Relaxed structures: P42/nmc ZrO2(100) on I41/a CaWO4(001)

3 cells of ZrO2(100) on 2 of CaWO4(001), with [001] along [100]; the film is strained by +0.4% and −3.2% in the plane and +2.0% along its normal. The learned potential PET-MAD placed the film on the substrate, for up to three pairs of terminations. DFT then relaxed up to 6 Å on each side of the interface, with the rest of the substrate held and the rest of the film rigid, and the same atoms of each slab alone.

The interface (14 Ca, 122 O, 14 W and 33 Zr atoms), relaxed in r2SCAN+rVV10:
183
Lattice="5.2217 0 0 0 10.4434 0 0 0 53.76" pbc="T T F"
O 4.329 1.166 7.323
O 0.888 4.069 7.323
O 4.329 6.388 7.323
O 0.888 9.291 7.323
W 5.217 0.004 8.308
Ca 2.607 2.612 8.332
W 5.217 5.226 8.308
Ca 2.607 7.833 8.332
O 1.287 0.911 9.21
O 3.929 4.314 9.207
O 1.287 6.133 9.21
O 3.929 9.536 9.207
O 3.968 1.751 10.121
O 1.252 3.473 10.124
O 3.968 6.973 10.121
O 1.252 8.695 10.124
Ca 2.609 0.001 11.062
W 5.221 2.611 11.07
Ca 2.609 5.222 11.062
W 5.221 7.832 11.07
O 0.816 1.363 12.049
O 4.404 3.86 12.05
O 0.816 6.584 12.049
O 4.404 9.082 12.05
O 3.429 1.351 12.935
O 1.793 3.87 12.935
O 3.429 6.573 12.935
O 1.793 9.092 12.935
Ca 0 0 13.913
W 2.611 2.611 13.913
Ca 0 5.222 13.913
W 2.611 7.832 13.913
O 1.351 1.793 14.891
O 3.87 3.429 14.891
O 1.351 7.014 14.891
O 3.87 8.651 14.891
O 3.87 0.818 15.749
O 1.351 4.404 15.749
O 3.87 6.04 15.749
O 1.351 9.625 15.749
W 2.611 0 16.727
Ca 0 2.611 16.727
W 2.611 5.222 16.727
Ca 0 7.832 16.727
O 1.793 1.26 17.705
O 3.429 3.962 17.705
O 1.793 6.481 17.705
O 3.429 9.184 17.705
O 4.404 1.26 18.564
O 0.818 3.962 18.564
O 4.404 6.481 18.564
O 0.818 9.184 18.564
W 0 0 19.542
Ca 2.611 2.611 19.542
W 0 5.222 19.542
Ca 2.611 7.832 19.542
O 1.26 0.818 20.52
O 3.962 4.404 20.52
O 1.26 6.04 20.52
O 3.962 9.625 20.52
O 1.201 8.7 21.348
O 4 6.989 21.364
O 4.189 1.697 21.646
O 1.007 3.534 21.662
Ca 2.55 5.206 22.314
Ca 2.701 10.432 22.329
W 0.006 7.831 22.351
W 5.208 2.611 22.805
O 0.97 6.668 23.316
O 1.421 1.512 23.383
O 3.779 3.674 23.423
O 4.295 8.934 23.432
O 3.502 6.383 24.089
O 1.745 9.22 24.058
O 4.094 1.467 24.372
O 1.054 3.658 24.412
W 2.574 2.53 24.842
W 2.574 7.783 24.776
Ca 5.008 5.346 25.742
Ca 0.096 10.115 25.765
O 1.286 7.229 25.875
O 2.024 1.255 25.977
O 3.093 3.797 26.019
O 3.671 8.261 26.09
O 1.552 9.45 27.736
O 1.22 5.771 27.839
O 3.816 5.912 27.779
O 4.241 10.103 27.766
O 1.301 2.551 28.028
Zr 2.346 7.539 27.965
O 3.883 2.511 28.1
Zr 2.558 0.836 28.17
Zr 2.511 4.148 28.202
Zr 5.069 5.969 29.538
Zr 5.144 9.524 29.503
O 1.008 7.692 29.566
O 3.619 7.816 29.58
Zr 5.171 2.501 29.69
O 1.121 0.729 29.764
O 3.695 4.312 29.842
O 3.713 0.747 29.898
O 1.075 4.292 29.878
O 4.359 2.547 31.644
O 4.433 6.091 31.556
O 4.426 9.418 31.568
Zr 2.775 0.76 31.716
O 1.727 2.504 31.653
Zr 2.748 4.262 31.711
O 1.81 6.04 31.696
Zr 2.856 7.76 31.662
O 1.774 9.456 31.657
O 1.262 0.785 33.45
O 3.848 0.786 33.449
Zr 0.193 2.525 33.45
O 1.262 4.267 33.45
O 3.848 4.268 33.449
Zr 0.193 6.006 33.45
O 1.262 7.748 33.45
O 3.848 7.749 33.449
Zr 0.193 9.487 33.45
Zr 2.843 0.78 35.284
O 1.772 2.52 35.283
O 4.407 2.518 35.284
Zr 2.843 4.261 35.284
O 1.772 6.001 35.283
O 4.407 5.999 35.284
Zr 2.843 7.742 35.284
O 1.772 9.482 35.283
O 4.407 9.48 35.284
O 1.262 0.785 37.118
O 3.848 0.786 37.117
Zr 0.193 2.525 37.118
O 1.262 4.267 37.118
O 3.848 4.268 37.117
Zr 0.193 6.006 37.118
O 1.262 7.748 37.118
O 3.848 7.749 37.117
Zr 0.193 9.487 37.118
Zr 2.843 0.78 38.952
O 1.772 2.52 38.951
O 4.407 2.518 38.952
Zr 2.843 4.261 38.952
O 1.772 6.001 38.951
O 4.407 5.999 38.952
Zr 2.843 7.742 38.952
O 1.772 9.482 38.951
O 4.407 9.48 38.952
O 1.262 0.785 40.786
O 3.848 0.786 40.785
Zr 0.193 2.525 40.786
O 1.262 4.267 40.786
O 3.848 4.268 40.785
Zr 0.193 6.006 40.786
O 1.262 7.748 40.786
O 3.848 7.749 40.785
Zr 0.193 9.487 40.786
Zr 2.771 0.785 42.491
O 1.758 2.526 42.524
Zr 2.771 4.266 42.491
O 1.758 6.007 42.524
Zr 2.771 7.747 42.491
O 1.758 9.488 42.524
O 4.377 2.527 42.664
O 4.377 6.008 42.664
O 4.377 9.489 42.664
O 0.853 0.785 44.535
O 3.492 0.785 44.467
O 0.853 4.266 44.535
O 3.492 4.267 44.467
O 0.853 7.747 44.535
O 3.492 7.748 44.467
Zr 4.881 2.525 44.787
Zr 4.881 6.006 44.787
Zr 4.881 9.487 44.787
Zr 2.221 0.785 46.06
Zr 2.221 4.266 46.06
Zr 2.221 7.747 46.06
O 1.059 2.524 46.433
O 3.54 2.526 46.354
O 1.059 6.006 46.433
O 3.54 6.008 46.354
O 1.059 9.487 46.433
O 3.54 9.489 46.354

The strained slab of P42/nmc ZrO2(100) alone (66 O and 33 Zr atoms), relaxed in r2SCAN+rVV10:
99
Lattice="5.2217 0 0 0 10.4434 0 0 0 32" pbc="T T F"
O 1.047 2.526 6.699
O 1.047 6.007 6.699
O 1.047 9.488 6.699
O 3.539 2.526 6.772
O 3.539 6.007 6.772
O 3.539 9.488 6.773
Zr 2.221 0.785 7.059
Zr 2.221 4.266 7.059
Zr 2.221 7.747 7.059
Zr 4.886 2.526 8.34
Zr 4.886 6.007 8.34
Zr 4.886 9.488 8.34
O 0.867 0.785 8.596
O 3.503 0.785 8.644
O 0.867 4.266 8.596
O 3.503 4.266 8.644
O 0.867 7.747 8.596
O 3.503 7.747 8.644
O 4.363 2.526 10.452
O 4.363 6.007 10.452
O 4.363 9.488 10.452
Zr 2.76 0.785 10.618
O 1.744 2.526 10.584
Zr 2.76 4.266 10.618
O 1.744 6.007 10.584
Zr 2.76 7.747 10.618
O 1.744 9.488 10.584
O 1.253 0.785 12.332
O 3.839 0.786 12.332
Zr 0.184 2.525 12.332
O 1.253 4.266 12.332
O 3.839 4.268 12.332
Zr 0.184 6.006 12.332
O 1.253 7.748 12.332
O 3.839 7.749 12.332
Zr 0.184 9.487 12.332
Zr 2.834 0.78 14.166
O 1.763 2.52 14.165
O 4.399 2.518 14.166
Zr 2.834 4.261 14.166
O 1.763 6.001 14.165
O 4.399 5.999 14.166
Zr 2.834 7.742 14.166
O 1.763 9.482 14.165
O 4.399 9.48 14.166
O 1.253 0.785 16
O 3.839 0.786 16
Zr 0.184 2.525 16
O 1.253 4.266 16
O 3.839 4.268 16
Zr 0.184 6.006 16
O 1.253 7.748 16
O 3.839 7.749 16
Zr 0.184 9.487 16
Zr 2.834 0.78 17.834
O 1.763 2.52 17.834
O 4.399 2.518 17.834
Zr 2.834 4.261 17.834
O 1.763 6.001 17.834
O 4.399 5.999 17.834
Zr 2.834 7.742 17.834
O 1.763 9.482 17.834
O 4.399 9.48 17.834
O 1.253 0.785 19.668
O 3.839 0.786 19.668
Zr 0.184 2.525 19.668
O 1.253 4.266 19.668
O 3.839 4.268 19.668
Zr 0.184 6.006 19.668
O 1.253 7.748 19.668
O 3.839 7.749 19.668
Zr 0.184 9.487 19.668
Zr 2.762 0.785 21.374
O 1.749 2.526 21.406
Zr 2.762 4.266 21.374
O 1.749 6.007 21.406
Zr 2.762 7.747 21.374
O 1.749 9.488 21.406
O 4.368 2.527 21.546
O 4.368 6.008 21.546
O 4.368 9.489 21.546
O 3.483 0.785 23.349
O 3.483 4.266 23.349
O 3.483 7.748 23.349
O 0.844 0.784 23.417
O 0.844 4.266 23.417
O 0.844 7.747 23.417
Zr 4.873 2.525 23.669
Zr 4.873 6.006 23.669
Zr 4.873 9.487 23.669
Zr 2.212 0.785 24.942
Zr 2.212 4.266 24.942
Zr 2.212 7.747 24.942
O 3.532 2.526 25.236
O 3.532 6.008 25.236
O 3.532 9.489 25.236
O 1.05 2.524 25.316
O 1.05 6.005 25.316
O 1.05 9.487 25.316
